Relaxed structures from a DFT study of the reaction Cl* + H* → HCl(g) (recombinative desorption) at the two atoms of one dimer (Si-Cl and Ge-H) on otherwise H-covered Si0.5Ge0.5(001)-2×1, strained to the lattice of Si (−2.0%)

They can include metastable forms and reference structures, such as a clean host or a free molecule. Learned potentials proposed many of the starting structures, and made any amorphous part.

A slab (ClGe56H47Si56), relaxed in r2SCAN+rVV10 with the first 64 atoms held:
160
Lattice="15.3748 0 0 0 15.3748 0 0 0 25" pbc="T T F"
H 1.922 0.803 6.033
H 5.766 0.766 6
H 9.609 0.803 6.033
H 13.453 0.766 6
H 1.922 3.04 6.033
H 9.609 3.04 6.033
H 5.766 3.078 6
H 13.453 3.078 6
H 1.922 4.647 6.033
H 5.766 4.647 6.033
H 9.609 4.61 6
H 13.453 4.61 6
H 1.922 6.884 6.033
H 5.766 6.884 6.033
H 9.609 6.921 6
H 13.453 6.921 6
H 1.922 8.453 6
H 5.766 8.453 6
H 9.609 8.453 6
H 13.453 8.491 6.033
H 13.453 10.728 6.033
H 1.922 10.765 6
H 5.766 10.765 6
H 9.609 10.765 6
H 1.922 12.335 6.033
H 5.766 12.335 6.033
H 9.609 12.297 6
H 13.453 12.335 6.033
H 1.922 14.571 6.033
H 5.766 14.571 6.033
H 9.609 14.609 6
H 13.453 14.571 6.033
Si 1.922 1.922 7.018
Ge 5.766 1.922 7.018
Si 9.609 1.922 7.018
Ge 13.453 1.922 7.018
Si 1.922 5.766 7.018
Si 5.766 5.766 7.018
Ge 9.609 5.766 7.018
Ge 13.453 5.766 7.018
Ge 1.922 9.609 7.018
Ge 5.766 9.609 7.018
Ge 9.609 9.609 7.018
Si 13.453 9.609 7.018
Si 1.922 13.453 7.018
Si 5.766 13.453 7.018
Ge 9.609 13.453 7.018
Si 13.453 13.453 7.018
Si 0 1.922 8.424
Ge 3.844 1.922 8.424
Si 7.687 1.922 8.424
Ge 11.531 1.922 8.424
Ge 0 5.766 8.424
Si 3.844 5.766 8.424
Ge 7.687 5.766 8.424
Ge 11.531 5.766 8.424
Ge 0 9.609 8.424
Si 3.844 9.609 8.424
Si 7.687 9.609 8.424
Si 11.531 9.609 8.424
Ge 0 13.453 8.424
Ge 3.844 13.453 8.424
Si 7.687 13.453 8.424
Si 11.531 13.453 8.424
Si 7.683 0.002 9.783
Si 15.342 0.028 9.811
Ge 7.656 3.818 9.834
Si 11.579 3.843 9.829
Ge 15.319 3.814 9.841
Si 3.864 3.869 9.787
Ge 3.846 7.69 9.816
Ge 7.685 7.714 9.845
Ge 11.552 7.718 9.844
Si 15.371 7.688 9.819
Ge 3.851 11.5 9.836
Si 7.689 11.529 9.78
Si 11.539 11.531 9.779
Si 15.361 11.529 9.819
Ge 3.843 0 9.869
Ge 11.561 15.344 9.859
Si 1.895 7.713 11.144
Si 1.889 11.508 11.144
Si 9.611 11.534 11.105
Si 9.573 15.362 11.149
Si 1.869 0.02 11.154
Ge 1.951 3.823 11.155
Ge 9.641 3.818 11.17
Si 9.619 7.725 11.187
Si 13.492 0.001 11.289
Ge 5.718 3.843 11.304
Si 13.423 3.814 11.297
Ge 5.759 7.698 11.33
Ge 13.499 7.706 11.306
Ge 5.809 11.524 11.288
Ge 13.447 11.541 11.263
Ge 5.808 15.37 11.301
Si 1.927 1.898 12.513
Si 9.597 1.878 12.505
Ge 1.917 5.798 12.518
Ge 9.631 5.795 12.539
Si 1.908 9.611 12.481
Si 9.61 9.644 12.48
Ge 1.901 13.448 12.487
Si 9.585 13.438 12.454
Si 13.445 1.906 12.683
Si 13.495 9.631 12.725
Si 13.489 13.476 12.695
Ge 5.726 1.919 12.793
Ge 13.496 5.733 12.754
Ge 5.761 5.764 12.797
Ge 5.766 9.622 12.812
Ge 5.781 13.442 12.793
Ge 11.449 13.463 13.945
Ge 0.066 1.949 14.001
Si 3.684 1.903 14.044
Ge 11.447 1.919 13.999
Si 0.107 9.61 13.983
Si 3.682 9.605 14.015
Si 7.841 9.644 14.024
Ge 11.466 9.616 13.987
Si 0.067 13.42 14.01
Si 3.716 13.442 14.03
Si 7.843 13.426 14.023
Ge 7.803 1.893 14.072
Ge 11.476 5.749 14.109
Si 0.119 5.777 14.063
Ge 3.73 5.802 14.126
Ge 7.798 5.783 14.126
Si 0.644 11.514 15.237
Ge 3.086 3.807 15.345
Si 10.886 3.808 15.32
Si 0.653 3.864 15.292
Si 0.673 7.72 15.256
Si 3.076 7.755 15.312
Si 8.414 7.76 15.289
Ge 3.084 11.525 15.285
Si 8.415 11.536 15.275
Ge 10.848 11.549 15.292
Ge 0.638 15.342 15.295
Si 8.402 15.312 15.29
Ge 3.126 15.351 15.313
Ge 10.832 15.357 15.307
Ge 8.459 3.822 15.397
Ge 10.848 7.72 15.355
H 0.094 7.76 16.631
H 0.072 11.492 16.615
H 11.48 3.743 16.686
H 0.069 3.832 16.664
H 3.6 7.821 16.706
H 3.642 11.505 16.714
H 7.844 11.54 16.652
H 11.452 11.576 16.703
H 7.838 15.283 16.671
H 11.441 15.32 16.716
H 0.055 15.358 16.715
H 3.686 15.353 16.742
H 3.646 3.76 16.773
H 7.896 3.792 16.824
H 11.395 7.804 16.786
Cl 7.603 7.846 17.206

A slab (Ge56H46Si56), relaxed in r2SCAN+rVV10 with the first 64 atoms held:
158
Lattice="15.3748 0 0 0 15.3748 0 0 0 25" pbc="T T F"
H 1.922 0.803 6.033
H 5.766 0.766 6
H 9.609 0.803 6.033
H 13.453 0.766 6
H 1.922 3.04 6.033
H 9.609 3.04 6.033
H 5.766 3.078 6
H 13.453 3.078 6
H 1.922 4.647 6.033
H 5.766 4.647 6.033
H 9.609 4.61 6
H 13.453 4.61 6
H 1.922 6.884 6.033
H 5.766 6.884 6.033
H 9.609 6.921 6
H 13.453 6.921 6
H 1.922 8.453 6
H 5.766 8.453 6
H 9.609 8.453 6
H 13.453 8.491 6.033
H 13.453 10.728 6.033
H 1.922 10.765 6
H 5.766 10.765 6
H 9.609 10.765 6
H 1.922 12.335 6.033
H 5.766 12.335 6.033
H 9.609 12.297 6
H 13.453 12.335 6.033
H 1.922 14.571 6.033
H 5.766 14.571 6.033
H 9.609 14.609 6
H 13.453 14.571 6.033
Si 1.922 1.922 7.018
Ge 5.766 1.922 7.018
Si 9.609 1.922 7.018
Ge 13.453 1.922 7.018
Si 1.922 5.766 7.018
Si 5.766 5.766 7.018
Ge 9.609 5.766 7.018
Ge 13.453 5.766 7.018
Ge 1.922 9.609 7.018
Ge 5.766 9.609 7.018
Ge 9.609 9.609 7.018
Si 13.453 9.609 7.018
Si 1.922 13.453 7.018
Si 5.766 13.453 7.018
Ge 9.609 13.453 7.018
Si 13.453 13.453 7.018
Si 0 1.922 8.424
Ge 3.844 1.922 8.424
Si 7.687 1.922 8.424
Ge 11.531 1.922 8.424
Ge 0 5.766 8.424
Si 3.844 5.766 8.424
Ge 7.687 5.766 8.424
Ge 11.531 5.766 8.424
Ge 0 9.609 8.424
Si 3.844 9.609 8.424
Si 7.687 9.609 8.424
Si 11.531 9.609 8.424
Ge 0 13.453 8.424
Ge 3.844 13.453 8.424
Si 7.687 13.453 8.424
Si 11.531 13.453 8.424
Si 7.685 0.002 9.784
Si 15.345 0.028 9.809
Ge 7.65 3.817 9.831
Si 11.576 3.845 9.832
Ge 15.311 3.815 9.844
Si 3.861 3.869 9.788
Ge 3.843 7.69 9.815
Ge 7.69 7.714 9.844
Ge 11.559 7.718 9.847
Si 15.369 7.688 9.82
Ge 3.851 11.499 9.837
Si 7.688 11.529 9.778
Si 11.544 11.531 9.777
Si 15.357 11.527 9.822
Ge 3.845 0 9.871
Ge 11.563 15.344 9.859
Si 1.894 7.712 11.144
Si 1.888 11.506 11.145
Si 9.612 11.543 11.095
Si 9.575 15.364 11.149
Si 1.871 0.019 11.155
Ge 1.946 3.822 11.155
Ge 9.629 3.817 11.17
Si 9.622 7.73 11.189
Si 13.496 0 11.286
Ge 5.717 3.838 11.305
Si 13.417 3.82 11.307
Ge 5.763 7.698 11.322
Ge 13.505 7.702 11.315
Ge 5.81 11.524 11.289
Ge 13.445 11.532 11.273
Ge 5.81 15.369 11.303
Si 1.927 1.897 12.514
Si 9.6 1.878 12.505
Ge 1.915 5.796 12.518
Ge 9.664 5.8 12.549
Si 1.907 9.61 12.482
Si 9.643 9.656 12.474
Ge 1.902 13.447 12.488
Si 9.59 13.44 12.452
Si 13.448 1.904 12.679
Si 13.477 9.621 12.743
Si 13.492 13.475 12.692
Ge 5.728 1.916 12.799
Ge 13.474 5.736 12.778
Ge 5.76 5.769 12.791
Ge 5.767 9.614 12.808
Ge 5.785 13.44 12.798
Ge 11.455 13.458 13.941
Ge 0.067 1.948 14.002
Si 3.684 1.9 14.047
Ge 11.454 1.924 13.996
Ge 11.455 9.528 14.034
Si 0.104 9.606 13.983
Si 3.684 9.604 14.016
Si 7.847 9.652 14.018
Si 0.068 13.418 14.01
Si 3.717 13.441 14.032
Si 7.85 13.417 14.024
Ge 7.809 1.886 14.074
Si 0.116 5.777 14.063
Ge 3.729 5.798 14.125
Ge 7.779 5.763 14.16
Ge 11.468 5.84 14.168
Si 8.813 7.733 14.915
Si 0.642 11.51 15.237
Ge 3.085 3.804 15.346
Si 10.927 3.832 15.304
Si 0.653 3.865 15.293
Si 0.675 7.718 15.258
Si 3.077 7.752 15.309
Ge 3.083 11.525 15.286
Si 8.455 11.532 15.274
Ge 10.887 11.524 15.274
Ge 0.638 15.34 15.296
Ge 3.125 15.348 15.316
Si 8.412 15.304 15.292
Ge 10.843 15.356 15.304
Ge 8.503 3.802 15.399
Ge 11.08 7.74 15.74
H 0.103 7.758 16.636
H 0.074 11.491 16.616
H 7.871 11.518 16.646
H 11.494 3.734 16.681
H 0.072 3.831 16.666
H 3.606 7.818 16.703
H 3.641 11.504 16.715
H 11.462 11.584 16.697
H 7.849 15.278 16.673
H 11.448 15.319 16.714
H 0.056 15.355 16.718
H 3.687 15.351 16.744
H 3.648 3.76 16.774
H 7.923 3.794 16.821

A slab (Ge56H46Si56), relaxed in r2SCAN+rVV10 with the first 64 atoms held:
158
Lattice="15.3748 0 0 0 15.3748 0 0 0 25" pbc="T T F"
H 1.922 0.803 6.033
H 5.766 0.766 6
H 9.609 0.803 6.033
H 13.453 0.766 6
H 1.922 3.04 6.033
H 9.609 3.04 6.033
H 5.766 3.078 6
H 13.453 3.078 6
H 1.922 4.647 6.033
H 5.766 4.647 6.033
H 9.609 4.61 6
H 13.453 4.61 6
H 1.922 6.884 6.033
H 5.766 6.884 6.033
H 9.609 6.921 6
H 13.453 6.921 6
H 1.922 8.453 6
H 5.766 8.453 6
H 9.609 8.453 6
H 13.453 8.491 6.033
H 13.453 10.728 6.033
H 1.922 10.765 6
H 5.766 10.765 6
H 9.609 10.765 6
H 1.922 12.335 6.033
H 5.766 12.335 6.033
H 9.609 12.297 6
H 13.453 12.335 6.033
H 1.922 14.571 6.033
H 5.766 14.571 6.033
H 9.609 14.609 6
H 13.453 14.571 6.033
Si 1.922 1.922 7.018
Ge 5.766 1.922 7.018
Si 9.609 1.922 7.018
Ge 13.453 1.922 7.018
Si 1.922 5.766 7.018
Si 5.766 5.766 7.018
Ge 9.609 5.766 7.018
Ge 13.453 5.766 7.018
Ge 1.922 9.609 7.018
Ge 5.766 9.609 7.018
Ge 9.609 9.609 7.018
Si 13.453 9.609 7.018
Si 1.922 13.453 7.018
Si 5.766 13.453 7.018
Ge 9.609 13.453 7.018
Si 13.453 13.453 7.018
Si 0 1.922 8.424
Ge 3.844 1.922 8.424
Si 7.687 1.922 8.424
Ge 11.531 1.922 8.424
Ge 0 5.766 8.424
Si 3.844 5.766 8.424
Ge 7.687 5.766 8.424
Ge 11.531 5.766 8.424
Ge 0 9.609 8.424
Si 3.844 9.609 8.424
Si 7.687 9.609 8.424
Si 11.531 9.609 8.424
Ge 0 13.453 8.424
Ge 3.844 13.453 8.424
Si 7.687 13.453 8.424
Si 11.531 13.453 8.424
Si 7.68 0.002 9.782
Si 15.339 0.028 9.812
Ge 7.658 3.819 9.836
Si 11.587 3.841 9.823
Ge 15.324 3.813 9.841
Si 3.872 3.87 9.791
Ge 3.848 7.69 9.818
Ge 11.542 7.718 9.845
Si 15.371 7.688 9.819
Ge 3.858 11.497 9.84
Si 7.685 11.53 9.777
Si 11.541 11.532 9.775
Si 15.364 11.529 9.819
Ge 3.839 0 9.867
Ge 7.679 7.714 9.85
Ge 11.558 15.344 9.859
Si 1.894 7.713 11.143
Si 1.892 11.507 11.144
Si 9.61 11.545 11.09
Si 9.57 15.363 11.148
Si 1.867 0.02 11.154
Ge 1.955 3.823 11.156
Ge 9.654 3.809 11.16
Si 9.613 7.729 11.198
Si 13.488 -0.001 11.291
Si 13.426 3.807 11.295
Ge 5.724 3.853 11.316
Ge 5.755 7.699 11.342
Ge 13.492 7.707 11.299
Ge 5.815 11.512 11.3
Ge 13.447 11.545 11.259
Ge 5.802 15.369 11.297
Si 9.579 13.439 12.45
Si 1.925 1.897 12.513
Si 9.593 1.877 12.502
Ge 1.914 5.797 12.517
Ge 9.588 5.785 12.543
Si 1.907 9.611 12.482
Si 9.568 9.664 12.474
Ge 1.898 13.447 12.487
Si 13.442 1.905 12.687
Ge 13.499 5.734 12.744
Si 13.499 9.629 12.715
Si 13.486 13.474 12.698
Ge 5.721 1.916 12.789
Ge 5.775 5.771 12.823
Ge 5.787 9.614 12.84
Ge 5.777 13.442 12.788
Ge 11.441 13.459 13.944
Ge 0.064 1.948 14.002
Si 3.682 1.903 14.044
Ge 11.439 1.912 13.999
Si 0.105 9.611 13.982
Si 3.683 9.601 14.015
Ge 11.464 9.662 13.97
Si 0.066 13.42 14.011
Si 3.714 13.441 14.029
Si 7.836 13.424 14.017
Ge 7.796 1.896 14.065
Ge 11.49 5.696 14.122
Si 0.116 5.775 14.064
Ge 3.725 5.805 14.126
Si 7.856 9.566 14.081
Ge 7.802 5.862 14.183
Ge 10.468 7.701 14.947
Si 0.642 11.514 15.237
Ge 3.083 3.809 15.344
Si 10.839 3.779 15.334
Si 0.651 3.862 15.293
Si 0.66 7.72 15.256
Si 3.061 7.755 15.311
Ge 3.082 11.523 15.283
Si 8.376 11.521 15.264
Ge 10.806 11.562 15.302
Ge 0.637 15.341 15.296
Ge 3.124 15.35 15.312
Si 8.392 15.311 15.283
Ge 10.822 15.351 15.307
Ge 8.414 3.837 15.389
Si 8.191 7.781 15.617
H 0.079 7.759 16.631
H 0.069 11.49 16.615
H 11.452 3.728 16.692
H 0.065 3.832 16.665
H 3.583 7.82 16.707
H 3.636 11.506 16.714
H 7.831 11.555 16.652
H 11.435 11.565 16.702
H 7.828 15.285 16.664
H 11.431 15.315 16.716
H 0.053 15.356 16.716
H 3.683 15.351 16.741
H 3.64 3.761 16.773
H 7.883 3.767 16.828
